Relaxed structures: amorphous Al56Hf35Nb9 oxide

A learned potential made each cell by melting and quenching, and DFT then relaxed it at 0 K.

A cell of the glass, with its volume free (Al21Hf13Nb3O65), relaxed in r2SCAN+rVV10:
102
Lattice="10.6543 0 0 0 10.6543 0 0 0 10.6543" pbc="T T T"
O 7.769 8.215 0.04
O 5.987 6.252 0.077
O 1.7 9.934 0.194
Al 1.992 5.22 0.387
O 3.026 1.426 0.523
O 0.715 6.413 0.543
Al 1.38 8.168 0.464
Hf 9.327 6.77 0.842
O 1.708 3.545 1.001
O 10.282 8.535 1.012
Al 4.747 1.259 1.146
O 7.312 3.802 1.111
Nb 4.461 6.512 1.17
O 4.634 3.116 1.428
Al 9.067 3.412 1.446
O 2.94 7.98 1.453
Al 2.275 0.31 1.604
Al 7.129 8.574 1.657
Hf 9.727 10.392 1.716
O 3.062 5.365 1.941
O 5.419 8.193 1.889
O 9.645 5.027 2.075
O 3.959 10.534 2.179
O 7.961 7.133 2.313
O 9.103 1.878 2.36
O 7.848 9.98 2.425
O 6.233 1.514 2.451
O 5.582 5.554 2.543
O 0.951 10.215 2.485
Al 3.942 8.861 2.616
Nb 5.971 3.389 2.756
Hf 2.556 3.502 2.868
O 2.03 1.585 3.082
O 7.496 4.374 3.732
Hf 7.949 0.978 3.937
Hf 10.335 5.606 3.919
Nb 6.823 6.434 3.895
Al 0.961 0.463 4.025
O 4.352 3.512 3.952
O 0.986 4.011 4.002
O 0.881 7.076 3.977
O 9.806 0.021 4.073
O 3.625 7.984 4.149
O 6.33 8.167 4.412
O 6.457 2.371 4.817
O 8.569 6.575 4.76
Al 2.01 7.953 4.946
O 1.537 9.672 5.021
O 9.042 2.485 5.128
O 5.743 5.733 5.245
Al 7.723 3.59 5.33
Al 4.913 8.274 5.437
Al 4.761 2.624 5.476
O 7.852 0.001 5.747
O 0.74 1.172 5.741
O 3.391 1.659 5.678
O 10.162 5.061 5.825
O 4.277 9.794 5.843
Hf 0.294 3.196 6.054
Hf 9.975 10.19 6.137
Hf 2.737 0.055 6.458
O 9.891 8.208 6.608
O 2.011 3.783 6.657
O 7.666 4.703 6.656
O 2.122 7.59 6.715
Hf 8.91 6.366 6.835
O 5.16 3.511 6.915
O 4.951 7.47 6.981
Hf 5.788 5.495 7.263
Al 7.39 0.425 7.49
O 5.563 0.875 7.51
O 9.241 0.358 7.738
O 0.902 9.834 7.662
Al 0.662 7.912 7.752
O 10.092 3.419 7.908
O 3.823 5.549 7.945
O 7.281 6.869 8.033
Al 2.761 4.194 8.111
O 10.414 6.308 8.224
O 6.858 9.686 8.449
O 3.326 10.281 8.443
Hf 3.497 7.453 8.461
O 7.576 1.943 8.601
Hf 5.556 2.477 8.727
Al 5.132 10.264 8.854
O 6.259 4.341 9.023
O 3.541 2.957 9.1
O 1.091 1.47 9.225
Hf 9.56 1.774 9.164
Al 10.301 4.69 9.196
Al 6.785 8.119 9.223
Al 1.684 10.425 9.186
O 1.656 8.005 9.27
O 1.482 4.451 9.397
O 4.977 8.472 9.477
O 8.737 5.537 10.026
O 5.382 0.87 10.174
Al 2.147 2.569 10.183
O 3.348 6.197 10.271
Al 7.092 4.92 10.401
O 9.808 3.345 10.481
O 9.501 0.48 10.632

A cell of the glass, with its volume free (Al20Hf12Nb4O64), relaxed in r2SCAN+rVV10:
100
Lattice="10.4473 0 0 0 10.4473 0 0 0 10.4473" pbc="T T T"
O 2.53 0.897 0.017
Al 3.285 8.476 0.026
Al 8.683 5.14 0.133
O 10.434 5.634 0.123
O 4.199 6.978 0.133
Al 7.133 9.76 0.125
O 1.54 8.425 0.197
O 5.509 0.362 0.349
Al 6.578 2.343 0.457
O 0.12 0.753 0.648
O 2.484 5.188 0.834
Hf 10.256 7.644 0.764
O 7.634 3.929 0.919
O 8.696 9.022 0.865
O 8.273 6.635 1.022
O 7.776 0.97 1.097
Al 4.182 5.825 1.498
O 3.566 9.175 1.611
Al 9.322 0.041 1.655
O 6.371 8.959 1.779
Hf 1.852 10.438 1.755
Al 4.959 10.202 2.053
O 5.967 2.321 2.183
O 4.694 4.281 2.218
O 5.858 6.35 2.29
O 0.235 9.246 2.396
O 3.592 0.962 2.483
Al 1.864 5.371 2.498
O 0.42 6.448 2.59
Nb 7.406 7.553 2.571
Hf 6.758 4.285 2.813
Al 7.228 1.24 2.914
O 3.274 6.388 2.93
O 0.933 1.062 3.205
O 2.18 3.735 3.152
O 8.632 0.227 3.287
Hf 3.986 2.687 3.287
O 8.192 5.68 3.345
O 5.884 0.199 3.646
O 7.784 2.717 3.796
O 10.158 4.128 4.002
O 8.899 8.048 3.995
Nb 9.922 5.957 4.284
Hf 4.722 6.498 4.347
O 6.504 7.597 4.371
Hf 0.973 2.6 4.457
Hf 10.117 9.903 4.485
O 6.019 4.926 4.596
O 5.281 2.472 4.873
O 2.847 2.105 5.087
O 1.134 5.997 5.213
O 9.924 1.415 5.285
Al 8.49 2.415 5.35
O 1.446 9.815 5.32
O 3.493 7.525 5.45
Hf 5.649 0.563 5.668
O 3.83 4.927 5.67
Al 7.848 7.957 5.728
Al 5.297 3.922 5.89
O 9.172 6.582 6.105
O 6.663 9.334 6.204
O 8.972 3.828 6.277
O 7.394 1.503 6.37
O 9.223 9.14 6.366
O 4.164 9.928 6.422
O 1.195 3.311 6.588
Hf 2.576 6.208 6.642
Al 2.807 2.575 6.783
Hf 2.242 9.609 7.047
O 6.504 4.229 7.098
O 6.942 7.195 7.197
O 1.423 7.795 7.322
O 4.426 2.944 7.395
Al 10.268 7.002 7.501
Nb 10.049 3.81 7.733
O 4.36 7.218 7.737
Nb 5.569 8.751 7.766
O 2.531 1.226 7.906
Al 7.16 5.622 7.918
O 5.782 0.469 8.02
O 0.613 5.501 7.982
Al 7.639 1.282 8.125
Al 9.41 9.412 8.141
O 0.545 10.177 8.207
O 9.5 2.053 8.293
Al 5.678 3.543 8.612
O 2.952 5.286 8.619
O 8.584 4.983 8.778
O 9.619 7.836 8.917
O 3.724 9.376 8.982
O 8.187 10.314 9.01
Al 4.393 6.134 9.087
O 7.066 2.532 9.166
O 5.883 5.266 9.199
Hf 4.22 1.035 9.296
Hf 0.844 1.353 9.356
O 0.962 3.367 9.361
O 6.33 8.598 9.408
Al 1.536 5.009 9.759
O 4.87 2.8 10.057

A cell of the glass, with its volume free (Al21Hf13Nb3O65), relaxed in r2SCAN+rVV10:
102
Lattice="10.5764 0 0 0 10.5764 0 0 0 10.5764" pbc="T T T"
Al 0.231 1.088 0.056
O 6.51 9.659 0.177
O 5.193 7.171 0.541
O 9.974 4.825 0.626
O 9.627 7.546 0.649
O 1.782 2.227 0.678
O 4.681 3.284 0.749
Al 3.604 1.49 1.001
Al 6.217 2.49 0.969
O 2.589 5.125 1.002
Al 3.44 6.833 1.114
Al 1.893 9.209 1.116
Al 8.252 4.527 1.16
O 8.481 9.744 1.509
O 5.484 1.007 1.713
O 10.293 1.049 1.749
O 7.494 3.177 1.847
O 2.756 0.076 1.869
Al 3.833 4.187 2.04
O 7.69 6.105 1.992
Nb 6.663 10.112 2.064
Al 6.008 6.827 2.248
Al 9.261 7.043 2.297
O 3.013 8.136 2.266
O 4.447 5.934 2.429
O 0.765 9.248 2.547
O 3.312 2.437 2.551
Hf 1.324 1.792 2.764
O 5.909 8.597 2.771
Hf 9.639 10.186 3.172
O 1.082 3.636 3.267
O 7.658 0.391 3.546
O 10.296 6.253 3.499
O 8.933 8.26 3.579
Hf 2.548 9.408 3.743
O 4.254 4.094 3.843
Al 0.928 5.14 4.104
O 2.654 0.843 4.31
O 0.151 0.891 4.319
Al 3.735 2.485 4.31
Al 4.141 5.754 4.343
O 5.856 6.646 4.314
O 2.366 6.162 4.48
O 8.237 2.698 4.993
Al 9.464 7.184 4.993
O 5.136 1.795 5.107
Al 5.501 8.202 5.224
O 3.75 8.276 5.16
O 8.324 5.827 5.344
O 1.343 9.055 5.284
Hf 7 1.097 5.421
O 6.406 9.664 5.44
O 0.163 4.644 5.639
O 2.873 2.743 5.903
Al 6.558 5.897 5.898
Al 2.15 7.442 5.88
Hf 1.394 1.189 5.991
O 4.641 5.512 6.103
O 9.068 8.548 6.143
Nb 8.907 3.948 6.152
O 0.316 7.058 6.232
O 10.546 2.416 6.64
O 8.321 0.31 6.731
O 6.98 4.383 6.673
O 6.37 7.52 6.725
Al 4.316 1.878 6.778
Al 7.55 9.136 6.762
O 2.287 5.946 7.056
Al 0.033 8.699 7.144
O 3.055 0.662 7.238
Al 0.539 5.52 7.181
O 5.842 1.022 7.334
O 0.508 10.498 7.451
O 8.291 2.798 7.747
Nb 3.858 4.944 7.83
O 9.479 5.137 7.804
O 1.885 8.359 7.766
O 4.772 3.21 7.875
Hf 9.568 1.307 8.031
O 7.128 9.347 8.467
Hf 6.692 3.656 8.605
O 5.669 5.431 8.609
O 9.835 8.136 8.7
O 4.465 9.133 8.732
O 2.48 4.002 8.799
Hf 2.644 10.06 8.757
O 3.712 6.535 8.984
Al 2.061 7.09 8.997
O 0.795 5.879 9.146
Hf 5.752 0.207 9.153
Hf 5.656 7.44 9.161
O 0.051 2.462 9.492
Hf 9.291 6.115 9.604
O 7.573 7.187 9.668
O 9.362 0.263 9.767
O 6.582 1.966 9.883
O 3.901 0.734 9.954
O 7.777 4.621 10.02
Hf 8.562 9.007 10.103
Hf 1.231 4.03 10.345
O 1.305 10.251 10.291
O 2.319 7.888 10.547

A cell of the glass, with its volume free (Al19Hf13Nb3O62), relaxed in r2SCAN+rVV10:
97
Lattice="10.459 0 0 0 10.459 0 0 0 10.459" pbc="T T T"
O 3.706 6.919 0.109
Nb 2.197 10.41 0.438
O 8.047 0.772 0.649
Al 5.562 2.808 1.031
O 7.078 3.649 1.135
O 7.504 6.515 1.14
Hf 0.666 4.418 1.204
O 0.763 6.708 1.172
O 0.412 2.476 1.38
O 4.346 4.096 1.356
Hf 9.798 0.789 1.694
O 5.263 8.381 1.678
O 0.757 9.747 1.804
O 9.222 4.75 1.887
Hf 6.643 10.085 1.854
O 5.532 1.338 1.954
O 2.935 0.369 2.171
Al 8.039 3.659 2.624
O 1.95 5.118 2.702
Nb 7.938 6.45 2.945
O 2.683 8.307 2.973
O 8.365 10.078 2.968
O 8.547 2.113 3.089
Hf 1.117 7.008 3.102
Hf 3.767 4.438 3.371
Al 1.678 9.909 3.38
O 2.708 2.582 3.538
O 9.596 6.891 3.54
Hf 4.595 8.15 3.48
Hf 4.307 1.228 3.646
O 5.469 10.009 3.628
O 0.283 0.854 3.669
O 5.355 3.171 3.77
O 7.421 4.859 3.764
O 4.472 6.208 3.8
O 6.828 7.755 3.84
O 0.65 8.787 4.35
O 0.331 3.888 4.484
Nb 1.092 2.345 4.647
O 2.769 0.04 4.737
Hf 8.656 0.906 4.692
O 1.647 6.471 5.129
Al 6.015 3.109 5.444
O 3.472 4.201 5.445
O 5.176 1.491 5.536
Al 6.939 8.425 5.457
O 7.661 2.491 5.723
Al 0.938 7.922 5.795
O 7.444 10.079 5.792
O 10.014 1.732 5.901
O 5.238 8.841 5.905
Al 2.843 5.704 6.112
O 2.138 1.941 6.299
O 7.357 7.044 6.447
Al 2.369 0.102 6.517
Al 5.674 0.111 6.493
O 4.149 6.66 6.717
O 5.937 4.274 6.823
O 10.014 7.83 6.841
O 2.248 8.603 6.786
Al 3.008 3.29 6.945
Al 4.018 8.419 7.214
Hf 9.007 3.024 7.31
O 9.645 5.04 7.275
Al 8.829 6.612 7.385
O 3.914 10.335 7.429
O 2.198 4.78 7.471
O 0.955 0.049 7.636
Hf 5.89 6.18 7.725
O 4.247 2.564 7.877
O 6.185 0.55 8.118
O 0.462 3.07 8.254
O 9.125 1.334 8.406
Al 5.754 3.327 8.522
Al 0.688 4.902 8.473
O 5.105 7.931 8.585
Hf 0.357 8.785 8.566
Al 0.557 1.4 8.774
O 7.559 3.535 8.775
O 7.714 6.268 8.776
O 0.905 6.753 8.788
Al 4.293 0.999 8.948
O 8.927 8.919 8.952
Hf 7.781 0.036 9.251
O 5.22 4.933 9.275
O 2.432 1.335 9.536
O 5.362 2.187 9.905
O 10.005 4.767 9.939
O 1.827 8.703 10.026
O 0.26 0.345 10.193
O 2.145 4.915 10.207
O 4.034 10.019 10.178
Hf 8.087 4.965 10.313
Al 1.896 6.898 10.288
Al 4.941 8.429 10.339
O 6.552 9.33 10.405
Al 3.903 5.158 10.456

A cell of the glass, with its volume free (Al21Hf13Nb3O65), relaxed in r2SCAN+rVV10:
102
Lattice="10.4478 0 0 0 10.4478 0 0 0 10.4478" pbc="T T T"
O 0.563 0.886 0.032
Hf 2.624 0.609 0.12
O 2.221 5.171 0.267
Al 5.586 1.414 0.411
O 4.829 5.67 0.497
O 6.687 10.333 0.463
O 4.82 3.082 0.593
Al 8.42 0.079 0.693
O 2.193 2.568 0.713
O 9.524 3.387 0.896
O 7.336 4.354 0.87
O 9.179 6.366 0.944
Al 0.445 2.345 1.005
O 6.334 7.795 1.031
O 9.462 9.138 1.077
Hf 1.814 6.84 1.356
O 4.26 0.589 1.528
Hf 3.427 4.093 1.49
O 3.64 7.586 1.634
O 2.038 9.737 1.716
O 8.799 1.164 1.949
Al 7.988 2.934 1.916
O 6.447 2.018 1.976
Nb 5.658 6.565 2.225
Al 0.365 9.382 2.236
O 1.878 5.241 2.638
O 0.603 1.956 2.698
O 0.477 7.657 2.692
Hf 3.934 9.306 2.668
O 4.582 5.068 3.013
Hf 9.009 6.784 2.974
Al 5.101 1.749 3.061
O 3.471 2.653 3.089
O 7.203 5.935 3.057
Al 9.535 1.367 3.561
O 8.646 3.11 3.587
O 5.404 0.048 3.725
Al 1.911 2.307 3.745
O 5.169 7.866 3.665
O 8.001 8.382 3.751
O 0.002 10.122 3.779
Al 1.408 5.412 4.311
O 10.029 5.605 4.287
O 2.905 8.93 4.317
O 5.56 2.885 4.372
O 7.771 0.762 4.695
O 1.175 3.654 4.662
Nb 6.853 9.5 4.713
O 1.956 1.049 4.946
Al 1.439 9.791 4.928
Al 9.596 3.885 4.982
Hf 4.439 4.559 5.011
O 2.902 6.084 5.043
O 9.9 1.877 5.264
Al 4.05 7.645 5.348
Hf 6.963 2.533 5.731
O 5.345 6.247 5.745
O 7.948 4.301 5.784
O 5.623 8.949 5.996
O 3.222 3.347 6.108
O 0.885 8.825 6.223
Al 9.155 0.602 6.298
O 8.335 9.446 6.354
Hf 1.227 2.305 6.528
O 10.279 3.919 6.718
O 5.67 3.844 6.781
O 5.507 1.341 6.895
O 3.444 8.401 6.901
Hf 6.829 5.591 6.993
O 8.571 6.674 7.091
O 3.069 0.924 7.2
O 8.077 1.674 7.183
O 0.133 0.791 7.385
O 0.822 6.196 7.483
Nb 4.09 2.499 7.654
Al 9.682 5.268 7.707
Al 8.571 8.346 7.723
Hf 4.544 9.926 7.711
Hf 1.612 8.041 7.898
O 1.947 2.924 8.296
O 6.523 9.899 8.377
Al 7.37 0.988 8.597
O 5.813 6.065 8.638
O 10.078 8.768 8.577
O 7.951 4.692 8.724
O 2.997 6.597 8.689
O 4.082 4.012 8.827
Hf 1.877 4.901 8.789
Al 0.125 0.041 8.977
O 1.961 9.812 9.068
O 10.338 4.914 9.344
O 4.309 0.983 9.406
O 7.955 7.993 9.407
O 4.752 8.548 9.431
O 8.818 0.456 9.464
O 6.564 2.249 9.496
Al 4.488 6.81 9.51
Hf 6.038 4.247 9.79
Al 6.448 8.845 9.937
O 0.879 7.495 10.209
Al 9.569 7.815 10.271
Al 8.917 4.779 10.421

A cell of the glass, with its volume free (Al20Hf12Nb4O64), relaxed in r2SCAN+rVV10:
100
Lattice="10.5999 0 0 0 10.5999 0 0 0 10.5999" pbc="T T T"
O 6.91 5.447 0.236
O 5.471 7.418 0.165
O 0.571 2.45 0.254
O 6.25 1.42 0.493
O 0.339 5.094 0.638
Hf 4.847 5.255 0.565
O 0.459 7.919 0.583
O 3.322 3.687 0.962
Nb 7.253 7.222 0.983
Al 0.285 1.044 1.235
Al 2.121 7.72 1.169
O 4.129 9.919 1.182
O 7.067 9.161 1.264
Al 1.78 4.524 1.487
Hf 7.719 2.558 1.587
O 2.744 6.081 1.635
Nb 5.825 10.462 1.606
O 5.85 3.693 1.839
O 9.32 1.229 2.091
O 1.488 0.439 2.271
Al 4.212 3.064 2.319
O 5.297 6.312 2.365
O 7.783 6.652 2.715
O 2.705 8.284 2.78
O 6.953 1.026 2.874
O 4.339 1.462 2.96
O 1.264 3.981 3.034
O 8.09 3.719 3.126
Hf 3.024 10.309 3.112
O 4.076 4.313 3.513
Hf 6.479 5.014 3.519
O 5.276 9.812 3.454
Hf 3.67 6.588 3.625
Al 8.816 0.545 3.749
O 8.663 9.397 3.845
O 10.42 6.66 3.911
Hf 8.704 7.543 4.464
Hf 5.782 1.402 4.621
Hf 0.597 5.026 4.565
O 10.328 0.766 4.779
O 6.069 3.406 4.88
O 2.539 5.596 4.935
Al 5.659 9.024 4.934
O 7.885 1.602 5.014
O 5.174 5.88 4.973
O 2.681 10.316 5.013
O 7.887 5.358 5.06
O 10.072 3.494 5.346
O 6.8 7.781 5.275
O 4.179 8.11 5.359
Nb 8.258 3.506 5.482
Hf 4.059 4.175 5.59
O 4.068 2.096 5.782
O 5.878 10.481 5.892
Al 2.839 9.029 6.278
O 0.838 9.146 6.331
O 9.357 7.504 6.417
Nb 10.584 0.211 6.468
O 0.502 5.652 6.589
Hf 5.686 6.826 6.853
O 8.89 9.993 6.887
Al 0.508 7.426 7.028
Al 3.25 1.246 7.144
O 5.178 4.816 7.214
O 2.304 7.566 7.239
O 7.918 3.51 7.305
O 2.795 4.049 7.278
O 3.795 10.163 7.339
O 1.528 1.083 7.554
O 6.586 8.734 7.65
Al 5.59 10.178 7.693
Al 1.236 4.691 7.839
O 7.261 6.306 8.041
O 9.767 1.315 8.099
Hf 8.385 8.045 8.09
O 6.694 1.025 8.181
Al 8.322 0.402 8.277
O 4.53 7.603 8.325
O 4.035 2.072 8.549
Al 4.233 3.919 8.485
O 0.531 3.381 8.688
O 10.446 7.961 8.697
Al 2.922 6.886 8.792
Hf 7.558 4.521 8.997
Al 0.612 1.627 9.101
O 1.401 5.983 9.057
O 9.418 5.264 9.274
O 8.631 9.719 9.448
Al 5.543 1.601 9.452
O 5.726 3.525 9.547
O 3.831 5.377 9.461
O 5.186 10.237 9.501
Al 4.541 8.654 9.893
Al 10.542 6.476 10.069
Al 10.228 9.128 10.089
Al 10.217 3.845 10.186
O 2.911 8.043 10.214
O 0.416 0.089 10.261
O 8.537 3.17 10.434
O 8.689 7.422 10.42
